Relaxed structures from a DFT study of the As vacancy at the intrinsic stacking fault on (111) in AlAs (F-43m)

They can include metastable forms and reference structures, such as a clean host or a free molecule. Learned potentials proposed many of the starting structures, and made any amorphous part.

A guest at one site (Al96As95, charge +1), relaxed in r2SCAN:
191
Lattice="12.0466 -6.9551 0 0 13.9102 0 0 0 26.2534" pbc="T T T"
As 0 0 2.45
As 8.031 0 2.442
As 4.016 6.955 2.442
As 6.03 -3.482 2.451
As 10.04 -3.477 2.45
As 4.016 -0.002 2.45
As 2.007 3.478 2.45
As 6.017 3.473 2.451
As 10.038 3.478 2.45
As 0 6.963 2.451
As 8.031 6.954 2.45
As 2.009 10.433 2.45
Al 8.038 -4.641 3.273
Al 2.007 -1.159 3.265
Al 6.026 -1.161 3.26
Al 10.039 -1.156 3.26
Al 0 2.317 3.265
Al 4.009 2.314 3.273
Al 8.029 2.317 3.26
Al 2.008 5.799 3.26
Al 6.021 5.794 3.26
Al 10.04 5.796 3.265
Al 0 9.281 3.273
Al 4.019 9.272 3.26
As 8.042 -4.644 5.745
As 2.01 -1.161 5.735
As 6.028 -1.162 5.723
As 10.039 -1.154 5.723
As 0 2.32 5.735
As 4.004 2.312 5.745
As 8.027 2.315 5.723
As 2.008 5.801 5.723
As 6.019 5.793 5.723
As 10.037 5.795 5.735
As 0 9.286 5.745
As 4.02 9.27 5.723
Al 4.023 -2.323 6.534
Al 8.036 -2.318 6.541
Al 6.022 1.154 6.541
Al 10.036 1.163 6.541
Al 0 4.645 6.534
Al 4.011 4.637 6.541
Al 8.024 4.632 6.534
Al 2.011 8.118 6.541
Al 6.025 8.109 6.541
Al 10.055 -5.806 6.557
Al 1.992 1.149 6.557
Al 0 11.61 6.557
As 4.025 -2.324 8.994
As 8.035 -2.318 9.004
As 6.023 1.155 9.004
As 10.036 1.162 9.004
As 0 4.647 8.994
As 4.012 4.638 9.004
As 8.022 4.631 8.994
As 2.011 8.117 9.004
As 6.024 8.11 9.004
As 10.046 -5.8 9.052
As 2.001 1.155 9.052
As 0 11.599 9.052
Al 6.031 -3.482 9.822
Al 10.047 -3.462 9.824
Al 4.025 -0.015 9.824
Al 8.031 -0.001 9.83
Al 2 3.493 9.824
Al 6.016 3.473 9.822
Al 10.022 3.476 9.824
Al 8.021 6.94 9.824
Al 0 6.964 9.822
Al 4.016 6.955 9.83
Al 2.025 10.431 9.824
Al 0 0 9.868
As 6.032 -3.483 12.288
As 10.073 -3.506 12.287
As 3.974 -0.016 12.287
As 8.032 -0.001 12.299
As 1.974 3.449 12.287
As 6.014 3.472 12.288
As 10.046 3.521 12.287
As 8.073 6.939 12.287
As 0 6.965 12.288
As 4.015 6.956 12.299
As 2 10.476 12.287
Al 10.096 -5.83 13.099
Al 4.029 -2.326 13.129
Al 8.042 -2.336 13.127
Al 1.95 1.125 13.099
Al 6.004 1.158 13.127
Al 10.049 1.176 13.127
Al 4.005 4.62 13.127
Al 8.018 4.628 13.129
Al 0 4.652 13.129
Al 1.998 8.132 13.127
Al 6.043 8.113 13.127
Al 0 11.66 13.098
As 10.064 -5.811 15.557
As 4.027 -2.325 15.585
As 8.038 -2.323 15.585
As 1.983 1.144 15.557
As 6.017 1.155 15.585
As 10.039 1.167 15.585
As 0 4.649 15.585
As 4.009 4.632 15.585
As 8.02 4.63 15.585
As 2.008 8.122 15.585
As 6.031 8.11 15.585
As 0 11.621 15.557
Al 6.034 -3.484 16.413
Al 10.049 -3.478 16.395
Al 0 0 16.441
Al 4.011 -0.009 16.395
Al 8.031 0 16.405
Al 1.998 3.477 16.395
Al 6.014 3.471 16.413
Al 10.034 3.486 16.395
Al 8.036 6.946 16.395
Al 0 6.966 16.413
Al 4.016 6.955 16.405
Al 2.013 10.441 16.395
As 6.024 -3.478 18.864
As 10.041 -3.485 18.852
As 0 0 18.883
As 4.009 0.002 18.852
As 8.031 0 18.859
As 2.007 3.47 18.852
As 6.023 3.477 18.864
As 10.044 3.482 18.852
As 0 6.955 18.864
As 4.016 6.955 18.859
As 8.038 6.957 18.852
As 2.003 10.437 18.852
Al 8.032 -4.638 19.683
Al 2.012 -1.162 19.69
Al 6.021 -1.157 19.679
Al 10.039 -1.163 19.679
Al 0 2.322 19.691
Al 4.015 2.317 19.683
Al 8.035 2.319 19.679
Al 2.009 5.792 19.679
Al 6.026 5.798 19.679
Al 10.036 5.794 19.69
Al 0 9.274 19.683
Al 4.012 9.274 19.679
As 8.032 -4.638 22.139
As 2.009 -1.16 22.146
As 6.022 -1.159 22.137
As 10.039 -1.161 22.137
As 0 2.32 22.146
As 4.015 2.317 22.139
As 8.033 2.319 22.137
As 2.008 5.794 22.137
As 6.025 5.796 22.137
As 10.038 5.795 22.146
As 0 9.274 22.139
As 4.014 9.274 22.137
Al 10.039 -5.796 22.963
Al 4.018 -2.32 22.964
Al 8.031 -2.319 22.958
Al 2.009 1.159 22.963
Al 6.024 1.159 22.958
Al 10.039 1.158 22.958
Al 0 4.638 22.964
Al 4.016 4.636 22.958
Al 8.03 4.635 22.964
Al 2.008 8.113 22.958
Al 6.023 8.115 22.958
Al 0 11.591 22.963
As 10.039 -5.796 25.423
As 4.018 -2.32 25.425
As 8.032 -2.319 25.418
As 2.008 1.159 25.423
As 6.023 1.159 25.418
As 10.039 1.16 25.418
As 0 4.639 25.425
As 4.015 4.636 25.418
As 8.029 4.635 25.425
As 2.008 8.115 25.418
As 6.024 8.114 25.418
As 0 11.591 25.423
Al 6.027 -3.48 26.241
Al 10.039 -3.478 26.24
Al 0 0 26.24
Al 4.016 -0.001 26.24
Al 8.031 0 26.234
Al 2.008 3.478 26.24
Al 6.02 3.475 26.241
Al 10.039 3.477 26.24
Al 0 6.959 26.241
Al 4.016 6.955 26.234
Al 8.031 6.955 26.24
Al 2.008 10.432 26.24

A guest at one site (Al96As95, charge +1), relaxed in r2SCAN:
191
Lattice="12.0466 -6.9551 0 0 13.9102 0 0 0 26.2534" pbc="T T T"
As 6.025 -3.478 2.448
As 10.038 -3.477 2.442
As 0 0 2.445
As 4.016 0 2.445
As 8.032 -0.001 2.448
As 2.008 3.478 2.445
As 6.024 3.478 2.442
As 10.038 3.478 2.448
As 0.001 6.956 2.448
As 4.015 6.956 2.448
As 8.03 6.954 2.448
As 2.008 10.432 2.442
Al 8.033 -4.638 3.266
Al 2.008 -1.16 3.263
Al 6.023 -1.159 3.265
Al 10.041 -1.16 3.266
Al -0.001 2.319 3.263
Al 4.016 2.319 3.263
Al 8.029 2.317 3.266
Al 2.008 5.795 3.265
Al 6.021 5.795 3.266
Al 10.039 5.796 3.265
Al 0 9.276 3.266
Al 4.015 9.276 3.266
As 8.035 -4.639 5.73
As 2.008 -1.159 5.727
As 6.023 -1.159 5.727
As 10.043 -1.162 5.73
As 0 2.318 5.727
As 4.015 2.318 5.727
As 8.027 2.316 5.73
As 2.008 5.796 5.727
As 6.019 5.794 5.73
As 10.039 5.796 5.727
As 0 9.278 5.73
As 4.016 9.278 5.73
Al 10.044 -5.799 6.549
Al 4.016 -2.312 6.549
Al 8.032 -2.319 6.539
Al 2.008 1.159 6.538
Al 6.018 1.156 6.549
Al 10.039 1.159 6.54
Al 0.006 4.634 6.549
Al 4.01 4.634 6.549
Al 8.03 4.636 6.539
Al 2.008 8.115 6.539
Al 6.023 8.114 6.54
Al 0 11.598 6.549
As 10.049 -5.8 9.018
As 4.014 -2.308 9.018
As 8.03 -2.318 9.001
As 2.008 1.159 9.007
As 6.014 1.155 9.018
As 10.039 1.159 9.002
As 0.008 4.63 9.018
As 4.007 4.63 9.018
As 8.033 4.638 9.001
As 2.008 8.113 9.001
As 6.023 8.114 9.002
As 0.001 11.602 9.018
Al 6.023 -3.477 9.823
Al 10.036 -3.476 9.82
Al 8.03 0 9.823
Al 6.026 3.479 9.82
Al 10.04 3.478 9.823
Al 0 6.954 9.823
Al 4.016 6.954 9.823
Al 8.032 6.956 9.823
Al 2.008 10.429 9.82
Al 0.017 0.01 9.854
Al 3.999 0.01 9.854
Al 2.008 3.458 9.854
As 6.022 -3.477 12.294
As 10.032 -3.473 12.288
As 8.03 0.001 12.294
As 6.03 3.482 12.288
As 10.04 3.478 12.294
As 0 6.954 12.294
As 4.016 6.954 12.294
As 8.032 6.956 12.294
As 2.008 10.425 12.288
As 0.022 0.013 12.357
As 3.994 0.013 12.357
As 2.008 3.452 12.357
Al 10.032 -5.786 13.109
Al 8.026 -2.316 13.114
Al 12.035 -2.318 13.109
Al 6.03 1.169 13.109
Al 10.039 1.159 13.114
Al 4.027 4.638 13.109
Al 8.036 4.639 13.114
Al 2.008 8.109 13.114
Al 6.023 8.114 13.114
Al 0.005 11.581 13.109
Al 4.01 11.581 13.109
Al 2.008 1.159 13.27
As 10.069 -5.777 15.575
As 8.023 -2.314 15.582
As 5.993 1.179 15.575
As 10.039 1.158 15.583
As -0.001 4.6 15.575
As 4.017 4.6 15.575
As 8.039 4.642 15.582
As 2.008 8.105 15.582
As 6.023 8.115 15.583
As 0.032 11.609 15.575
As 3.983 11.609 15.575
Al 6.015 -3.466 16.41
Al 10.025 -3.469 16.42
Al 0.029 0.017 16.371
Al 3.986 0.017 16.37
Al 8.017 0.001 16.41
Al 2.008 3.443 16.37
Al 6.038 3.486 16.42
Al 10.047 3.489 16.41
Al 0.006 6.942 16.41
Al 4.009 6.942 16.41
Al 8.045 6.957 16.41
Al 2.008 10.416 16.42
As 0.033 0.019 18.823
As 3.982 0.019 18.823
As 2.008 3.439 18.823
As 10.032 -3.474 18.869
As 8.026 0.007 18.86
As 12.043 -0.008 18.86
As 6.03 3.481 18.869
As 10.048 3.478 18.86
As 4.019 6.947 18.86
As 8.036 6.963 18.86
As 2.008 10.425 18.869
As 6.014 10.433 18.86
Al 8.026 -4.632 19.69
Al 12.039 -4.632 19.685
Al 6.014 -1.154 19.658
Al 10.032 -1.157 19.69
Al 4.023 2.323 19.685
Al 8.037 2.323 19.69
Al 2.008 5.785 19.658
Al 6.03 5.798 19.69
Al 10.048 5.801 19.658
Al 0.002 9.266 19.69
Al 4.014 9.266 19.69
Al 2.008 12.742 19.685
As 8.027 -4.634 22.143
As 2.008 -1.158 22.137
As 6.01 -1.152 22.119
As 10.035 -1.157 22.143
As 0.001 2.318 22.137
As 4.014 2.318 22.137
As 8.035 2.321 22.143
As 2.008 5.781 22.119
As 6.027 5.798 22.143
As 10.051 5.803 22.119
As 0 9.269 22.143
As 4.015 9.269 22.143
Al 10.038 -5.794 22.959
Al 8.022 -2.313 22.955
Al 12.044 -2.319 22.959
Al 2.008 1.159 22.962
Al 6.024 1.161 22.959
Al 10.039 1.159 22.968
Al 4.018 4.637 22.959
Al 8.04 4.642 22.955
Al 2.008 8.103 22.955
Al 6.023 8.114 22.968
Al 0.001 11.59 22.959
Al 4.014 11.59 22.959
As 10.039 -5.796 25.416
As 4.016 -2.318 25.416
As 8.026 -2.316 25.413
As 2.008 1.159 25.418
As 6.023 1.159 25.416
As 10.039 1.159 25.424
As 0 4.637 25.416
As 4.015 4.637 25.416
As 8.036 4.64 25.413
As 2.008 8.109 25.413
As 6.023 8.114 25.424
As 0 11.592 25.416
Al 6.023 -3.477 26.241
Al 10.036 -3.476 26.234
Al 0 0 26.239
Al 4.016 0 26.239
Al 8.03 0 26.241
Al 2.008 3.478 26.239
Al 6.026 3.479 26.234
Al 10.039 3.478 26.241
Al 0 6.954 26.241
Al 4.015 6.954 26.241
Al 8.032 6.955 26.241
Al 2.008 10.43 26.234

A guest at one site (Al96As95, charge +1), relaxed in r2SCAN:
191
Lattice="12.0466 -6.9551 0 0 13.9102 0 0 0 26.2534" pbc="T T T"
As 6.027 -3.479 2.446
As 8.035 -0.002 2.446
As 10.035 3.476 2.446
As 0 6.959 2.446
As 4.015 6.959 2.446
As 8.027 6.953 2.446
As 10.048 -3.483 2.465
As 4.018 -0.001 2.452
As 2.008 3.48 2.452
As 6.014 3.472 2.465
As 12.044 6.954 2.452
As 2.008 10.444 2.465
Al 6.029 -1.162 3.258
Al 10.043 -1.158 3.263
Al 2.008 -1.141 3.272
Al 0.015 2.31 3.272
Al 4 2.31 3.272
Al 8.03 2.314 3.264
Al 12.044 2.322 3.263
Al 2.008 5.803 3.258
Al 6.019 5.797 3.264
Al 10.033 5.793 3.258
Al 4.019 9.277 3.263
Al 8.032 9.269 3.263
As 6.027 -1.161 5.72
As 10.04 -1.158 5.727
As 8.031 2.317 5.728
As 12.045 2.319 5.727
As 2.008 5.801 5.72
As 6.022 5.797 5.728
As 10.035 5.794 5.72
As 4.017 9.275 5.727
As 8.031 9.272 5.727
As 2.008 -1.153 5.764
As 0.005 2.315 5.764
As 4.01 2.315 5.764
Al 4.027 -2.321 6.54
Al 8.034 -2.32 6.539
Al 6.032 1.151 6.54
Al 10.039 1.159 6.548
Al 0.003 4.648 6.54
Al 4.012 4.648 6.54
Al 8.028 4.635 6.539
Al 12.035 4.634 6.54
Al 2.008 8.118 6.539
Al 6.023 8.115 6.548
Al 10.031 8.106 6.54
Al 2.007 1.159 6.554
As 10.083 -5.787 8.996
As 3.986 -2.284 8.997
As 8.025 -2.314 8.996
As 5.979 1.169 8.997
As 10.039 1.159 9.008
As 0.015 4.594 8.997
As 4.001 4.594 8.997
As 8.038 4.641 8.996
As 2.008 8.107 8.996
As 6.023 8.115 9.008
As 0.03 11.626 8.996
Al 6.014 -3.46 9.837
Al 10.03 -3.473 9.831
Al 0.064 0.037 9.816
Al 3.951 0.038 9.816
Al 8.011 -0.001 9.837
Al 2.008 3.403 9.816
Al 6.032 3.483 9.831
Al 10.048 3.495 9.837
Al 0.011 6.938 9.837
Al 4.005 6.939 9.837
Al 8.051 6.955 9.837
Al 2.008 10.423 9.831
As 6.017 -3.473 12.294
As 10.029 -3.472 12.289
As 0.026 0.015 12.271
As 3.99 0.015 12.272
As 8.025 0.003 12.294
As 2.008 3.448 12.272
As 6.033 3.483 12.289
As 10.045 3.482 12.294
As 0.001 6.948 12.294
As 4.015 6.948 12.294
As 8.037 6.958 12.294
As 2.008 10.422 12.289
Al 10.043 -5.787 13.11
Al 8.023 -2.314 13.127
Al 12.041 -2.326 13.11
Al 6.019 1.168 13.11
Al 10.039 1.159 13.121
Al 4.021 4.629 13.11
Al 8.039 4.641 13.127
Al 2.008 8.105 13.127
Al 6.023 8.114 13.121
Al 0.01 11.591 13.11
Al 4.006 11.591 13.11
Al 2.008 1.159 13.161
As 10.044 -5.799 15.575
As 4.015 -2.312 15.575
As 8.033 -2.319 15.586
As 2.008 1.159 15.609
As 6.018 1.157 15.575
As 10.039 1.159 15.583
As 0.005 4.634 15.575
As 4.01 4.634 15.575
As 8.03 4.636 15.586
As 2.008 8.116 15.586
As 6.023 8.115 15.583
As 0 11.598 15.575
Al 6.022 -3.476 16.403
Al 10.043 -3.48 16.401
Al 4.019 -0.002 16.415
Al 8.03 0.001 16.403
Al 2.008 3.482 16.415
Al 6.019 3.475 16.401
Al 10.04 3.479 16.403
Al 0.001 6.954 16.403
Al 4.015 6.954 16.403
Al 8.033 6.956 16.403
Al 12.043 6.953 16.415
Al 2.008 10.438 16.401
As 6.022 -3.477 18.86
As 10.04 -3.478 18.858
As 4.017 -0.001 18.869
As 8.03 0.001 18.86
As 2.008 3.48 18.869
As 6.022 3.477 18.858
As 10.04 3.479 18.86
As 0 6.954 18.86
As 4.015 6.954 18.86
As 8.032 6.956 18.86
As 12.045 6.954 18.869
As 2.008 10.434 18.858
Al 8.031 -4.636 19.68
Al 2.008 -1.16 19.685
Al 6.026 -1.16 19.687
Al 10.038 -1.159 19.68
Al -0.001 2.319 19.685
Al 4.017 2.319 19.685
Al 8.031 2.319 19.68
Al 2.008 5.799 19.687
Al 6.024 5.796 19.68
Al 10.037 5.795 19.687
Al 0.001 9.273 19.68
Al 4.015 9.273 19.68
As 8.032 -4.637 22.14
As 2.008 -1.16 22.144
As 6.025 -1.16 22.147
As 10.039 -1.16 22.14
As -0.001 2.319 22.144
As 4.016 2.319 22.144
As 8.03 2.319 22.14
As 2.008 5.799 22.147
As 6.023 5.795 22.14
As 10.036 5.795 22.147
As 0 9.274 22.14
As 4.015 9.274 22.14
Al 10.038 -5.796 22.961
Al 4.016 -2.319 22.961
Al 8.034 -2.32 22.963
Al 2.008 1.159 22.96
Al 6.024 1.159 22.961
Al 10.039 1.159 22.956
Al 0 4.637 22.961
Al 4.016 4.637 22.961
Al 8.028 4.635 22.963
Al 2.008 8.118 22.963
Al 6.023 8.115 22.956
Al 0 11.592 22.961
As 10.038 -5.797 25.425
As 4.016 -2.318 25.425
As 8.037 -2.322 25.427
As 2.008 1.159 25.423
As 6.023 1.159 25.425
As 10.039 1.159 25.418
As 0.001 4.638 25.425
As 4.015 4.638 25.425
As 8.025 4.634 25.427
As 2.008 8.121 25.427
As 6.023 8.114 25.418
As -0.001 11.592 25.425
Al 6.026 -3.479 26.236
Al 10.045 -3.481 26.247
Al 0.001 0.001 26.237
Al 4.015 0.001 26.237
Al 8.033 -0.001 26.236
Al 2.008 3.477 26.237
Al 6.017 3.474 26.247
Al 10.037 3.476 26.236
Al 0 6.958 26.236
Al 4.015 6.958 26.236
Al 8.029 6.954 26.236
Al 2.008 10.44 26.247

A guest at one site (Al96As95, charge +1), relaxed in r2SCAN:
191
Lattice="12.0466 -6.9551 0 0 13.9102 0 0 0 26.2534" pbc="T T T"
Al 0 0.001 0.052
As 6.018 -3.473 2.442
As 10.049 -3.517 2.438
As 3.976 0.012 2.438
As 8.031 0 2.447
As 1.998 3.439 2.438
As 6.029 3.482 2.442
As 10.068 3.507 2.438
As 0 6.95 2.442
As 4.015 6.957 2.447
As 8.07 6.967 2.438
As 1.978 10.463 2.438
Al 1.956 -1.128 3.245
Al 0 2.261 3.245
Al 10.088 5.825 3.245
Al 8.022 -4.631 3.274
Al 6.006 -1.158 3.272
Al 10.047 -1.173 3.273
Al 4.024 2.324 3.274
Al 8.039 2.333 3.272
Al 1.999 5.783 3.272
Al 6.039 5.797 3.272
Al 0 9.265 3.274
Al 4.007 9.29 3.273
As 8.027 -4.633 5.726
As 6.018 -1.152 5.723
As 10.035 -1.166 5.723
As 1.976 -1.14 5.695
As 0 2.283 5.695
As 4.02 2.322 5.726
As 8.039 2.32 5.722
As 2.011 5.79 5.723
As 6.028 5.803 5.722
As 10.07 5.815 5.696
As 0 9.27 5.726
As 4.007 9.275 5.723
Al 4.008 -2.313 6.523
Al 8.025 -2.317 6.55
Al 6.027 1.165 6.55
Al 10.041 1.155 6.55
Al 0 4.629 6.523
Al 4.021 4.638 6.55
Al 8.038 4.642 6.523
Al 2.005 8.11 6.55
Al 6.02 8.12 6.55
Al 10.031 -5.79 6.551
Al 2.016 1.165 6.552
Al 0 11.584 6.551
As 10.039 -5.795 9.001
As 4.004 -2.311 8.983
As 8.028 -2.316 9.002
As 2.007 1.16 9.001
As 6.026 1.162 9.002
As 10.039 1.157 9.002
As 0 4.624 8.983
As 4.019 4.639 9.002
As 8.042 4.644 8.983
As 2.007 8.112 9.002
As 6.02 8.118 9.002
As 0 11.594 9.001
Al 6.015 -3.472 9.822
Al 10.037 -3.476 9.828
Al 0 0.001 9.831
Al 4.017 0.003 9.828
Al 8.031 0.001 9.832
Al 2.01 3.479 9.828
Al 6.031 3.483 9.822
Al 10.04 3.477 9.828
Al 0 6.947 9.822
Al 4.015 6.956 9.832
Al 8.03 6.958 9.828
Al 2.007 10.432 9.828
As 6.019 -3.475 12.288
As 10.039 -3.476 12.292
As 0 0.001 12.294
As 4.015 0.001 12.292
As 8.031 0.001 12.295
As 2.007 3.479 12.292
As 6.027 3.481 12.288
As 10.038 3.479 12.292
As 0 6.952 12.288
As 4.015 6.956 12.295
As 8.031 6.956 12.292
As 2.008 10.434 12.292
Al 10.038 -5.795 13.119
Al 4.015 -2.317 13.122
Al 8.029 -2.318 13.117
Al 2.008 1.16 13.119
Al 6.023 1.162 13.117
Al 10.04 1.159 13.117
Al 0 4.637 13.122
Al 4.017 4.637 13.117
Al 8.031 4.638 13.122
Al 2.006 8.114 13.117
Al 6.023 8.117 13.117
Al 0 11.592 13.119
As 10.039 -5.795 15.586
As 4.017 -2.318 15.59
As 8.031 -2.318 15.585
As 2.008 1.16 15.586
As 6.022 1.16 15.585
As 10.039 1.161 15.585
As 0 4.639 15.59
As 4.015 4.637 15.585
As 8.029 4.637 15.59
As 2.007 8.116 15.585
As 6.024 8.116 15.585
As 0 11.593 15.586
Al 6.026 -3.478 16.407
Al 10.039 -3.477 16.405
Al 0 0.001 16.403
Al 4.015 0.001 16.405
Al 8.031 0.001 16.4
Al 2.008 3.478 16.405
Al 6.02 3.477 16.407
Al 10.039 3.479 16.405
Al 0 6.959 16.407
Al 4.015 6.956 16.4
Al 8.031 6.956 16.405
Al 2.007 10.434 16.405
As 6.029 -3.48 18.87
As 10.04 -3.476 18.868
As 0 0.001 18.865
As 4.015 0 18.868
As 8.031 0.001 18.861
As 2.007 3.479 18.868
As 6.017 3.475 18.87
As 10.038 3.479 18.868
As 0 6.963 18.87
As 4.015 6.956 18.861
As 8.031 6.955 18.868
As 2.008 10.434 18.868
Al 8.038 -4.64 19.691
Al 2.007 -1.158 19.681
Al 6.025 -1.16 19.679
Al 10.039 -1.156 19.679
Al 0 2.318 19.681
Al 4.009 2.315 19.691
Al 8.029 2.318 19.679
Al 2.007 5.799 19.679
Al 6.021 5.796 19.679
Al 10.04 5.797 19.681
Al 0 9.282 19.691
Al 4.017 9.273 19.679
As 2.009 -1.159 22.15
As 6.026 -1.16 22.142
As 10.039 -1.155 22.142
As 0 2.321 22.15
As 8.028 2.318 22.142
As 2.007 5.801 22.142
As 6.02 5.795 22.142
As 10.037 5.796 22.15
As 4.019 9.273 22.142
As 8.043 -4.643 22.162
As 4.004 2.313 22.162
As 0 9.288 22.162
Al 10.056 -5.805 22.974
Al 4.021 -2.32 22.955
Al 8.035 -2.317 22.958
Al 1.99 1.15 22.974
Al 6.022 1.157 22.959
Al 10.037 1.163 22.958
Al 0 4.644 22.955
Al 4.012 4.638 22.958
Al 8.026 4.635 22.955
Al 2.01 8.118 22.958
Al 6.025 8.112 22.958
Al 0 11.613 22.974
As 4.018 -2.319 25.418
As 8.032 -2.317 25.422
As 6.023 1.159 25.422
As 10.038 1.161 25.422
As 0 4.641 25.418
As 4.014 4.638 25.422
As 8.028 4.636 25.418
As 2.008 8.116 25.422
As 6.023 8.114 25.422
As 10.051 -5.802 25.466
As 1.995 1.153 25.465
As 0 11.608 25.466
Al 6.026 -3.478 26.235
Al 10.04 -3.468 26.233
Al 4.022 -0.005 26.233
Al 8.031 0.001 26.24
Al 2.006 3.487 26.233
Al 6.021 3.477 26.235
Al 10.03 3.476 26.233
Al 0 6.959 26.235
Al 4.015 6.956 26.24
Al 8.024 6.95 26.233
Al 2.016 10.431 26.233

A guest at one site (Al96As95, charge +1), relaxed in r2SCAN:
191
Lattice="12.0466 -6.9551 0 0 13.9102 0 0 0 26.2534" pbc="T T T"
As 10.034 -3.474 2.448
As 0.031 0.019 2.417
As 3.983 0.019 2.414
As 8.026 0.007 2.443
As 12.043 -0.007 2.444
As 2.008 3.442 2.418
As 6.028 3.481 2.447
As 10.047 3.479 2.444
As 4.019 6.949 2.444
As 8.035 6.963 2.443
As 2.008 10.428 2.447
As 6.015 10.434 2.444
Al 6.015 -1.153 3.243
Al 2.008 5.789 3.245
Al 10.046 5.801 3.244
Al 8.027 -4.631 3.271
Al 12.038 -4.631 3.273
Al 10.032 -1.158 3.271
Al 4.024 2.323 3.273
Al 8.035 2.324 3.271
Al 6.029 5.797 3.271
Al 0.002 9.269 3.271
Al 4.013 9.269 3.271
Al 2.008 12.743 3.273
As 8.028 -4.634 5.724
As 2.008 -1.158 5.724
As 6.011 -1.152 5.704
As 10.035 -1.157 5.724
As 0.001 2.319 5.724
As 4.015 2.319 5.724
As 8.034 2.321 5.724
As 2.008 5.783 5.705
As 6.027 5.798 5.724
As 10.05 5.803 5.705
As 0 9.27 5.724
As 4.015 9.27 5.724
Al 10.037 -5.794 6.543
Al 8.022 -2.313 6.537
Al 12.044 -2.317 6.543
Al 2.008 1.16 6.547
Al 6.025 1.161 6.543
Al 10.039 1.16 6.549
Al 4.018 4.638 6.543
Al 8.039 4.642 6.538
Al 2.008 8.106 6.538
Al 6.023 8.115 6.549
Al 0 11.59 6.543
Al 4.015 11.59 6.543
As 10.039 -5.796 8.999
As 4.016 -2.318 8.999
As 8.027 -2.315 8.995
As 2.008 1.16 9.002
As 6.023 1.16 8.999
As 10.039 1.16 9.005
As 0 4.637 8.999
As 4.015 4.638 8.999
As 8.035 4.64 8.996
As 2.008 8.11 8.996
As 6.023 8.115 9.005
As 0 11.592 8.999
Al 6.023 -3.476 9.829
Al 10.036 -3.476 9.823
Al 0 0 9.828
Al 4.016 0 9.828
Al 8.03 0 9.829
Al 2.008 3.479 9.828
Al 6.026 3.479 9.823
Al 10.039 3.479 9.829
Al 0 6.955 9.829
Al 4.015 6.955 9.829
Al 8.032 6.956 9.829
Al 2.008 10.431 9.823
As 6.024 -3.476 12.296
As 10.039 -3.477 12.291
As 0 0 12.294
As 4.016 0 12.294
As 8.03 -0.001 12.296
As 2.008 3.478 12.294
As 6.023 3.478 12.291
As 10.038 3.479 12.296
As 0.001 6.955 12.296
As 4.014 6.955 12.296
As 8.032 6.954 12.296
As 2.008 10.433 12.291
Al 10.039 -5.795 13.119
Al 4.015 -2.318 13.119
Al 8.033 -2.319 13.122
Al 2.008 1.159 13.117
Al 6.023 1.16 13.119
Al 10.039 1.16 13.117
Al -0.001 4.636 13.119
Al 4.016 4.636 13.119
Al 8.029 4.636 13.121
Al 2.008 8.117 13.122
Al 6.023 8.115 13.117
Al 0.001 11.592 13.119
As 10.039 -5.796 15.59
As 4.016 -2.317 15.59
As 8.037 -2.322 15.593
As 2.008 1.16 15.588
As 6.023 1.159 15.59
As 10.039 1.16 15.585
As 0.001 4.637 15.59
As 4.015 4.637 15.59
As 8.025 4.634 15.593
As 2.008 8.122 15.593
As 6.023 8.115 15.585
As 0 11.593 15.59
Al 6.025 -3.478 16.401
Al 10.046 -3.481 16.413
Al 0.001 0.001 16.403
Al 4.015 0.001 16.403
Al 8.033 -0.001 16.401
Al 2.008 3.477 16.403
Al 6.017 3.474 16.413
Al 10.037 3.477 16.401
Al 0.001 6.958 16.401
Al 4.015 6.958 16.401
Al 8.03 6.954 16.401
Al 2.008 10.441 16.413
As 6.027 -3.479 18.864
As 10.051 -3.484 18.884
As 4.017 -0.001 18.871
As 8.034 -0.002 18.864
As 2.008 3.48 18.871
As 6.012 3.471 18.883
As 10.036 3.476 18.863
As 0.001 6.959 18.863
As 4.015 6.959 18.863
As 8.028 6.953 18.863
As 12.045 6.954 18.871
As 2.008 10.446 18.883
Al 6.029 -1.162 19.677
Al 10.043 -1.159 19.679
Al 2.008 -1.139 19.695
Al 0.018 2.308 19.696
Al 3.998 2.309 19.695
Al 8.03 2.315 19.68
Al 12.045 2.322 19.679
Al 2.008 5.802 19.677
Al 6.02 5.797 19.679
Al 10.034 5.793 19.677
Al 4.018 9.277 19.679
Al 8.033 9.27 19.679
As 8.031 -4.637 22.143
As 6.026 -1.161 22.14
As 10.04 -1.159 22.143
As 8.031 2.318 22.143
As 2.008 5.8 22.14
As 6.023 5.797 22.143
As 10.036 5.794 22.139
As -0.001 9.274 22.143
As 4.017 9.274 22.143
As 2.008 -1.145 22.187
As 0.014 2.311 22.188
As 4.003 2.311 22.187
Al 4.024 -2.321 22.955
Al 8.034 -2.319 22.956
Al 2.009 1.158 23.029
Al 6.03 1.154 22.955
Al 10.039 1.159 22.961
Al 0.002 4.645 22.954
Al 4.014 4.646 22.954
Al 8.029 4.636 22.957
Al 12.039 4.634 22.954
Al 2.008 8.117 22.956
Al 6.024 8.115 22.961
Al 10.033 8.109 22.954
As 10.078 -5.784 25.413
As 3.986 -2.288 25.413
As 8.026 -2.315 25.417
As 5.983 1.171 25.413
As 10.039 1.159 25.422
As 0.009 4.598 25.413
As 4.008 4.599 25.412
As 8.037 4.641 25.417
As 2.008 8.108 25.417
As 6.023 8.116 25.422
As 0.029 11.619 25.412
Al 6.014 -3.461 26.247
Al 10.03 -3.472 26.249
Al 0.047 0.026 26.221
Al 3.957 0.034 26.215
Al 8.013 0 26.247
Al 2.009 3.426 26.222
Al 6.033 3.482 26.249
Al 10.047 3.492 26.247
Al 0.008 6.941 26.247
Al 4.008 6.942 26.247
Al 8.047 6.956 26.247
Al 2.008 10.423 26.249
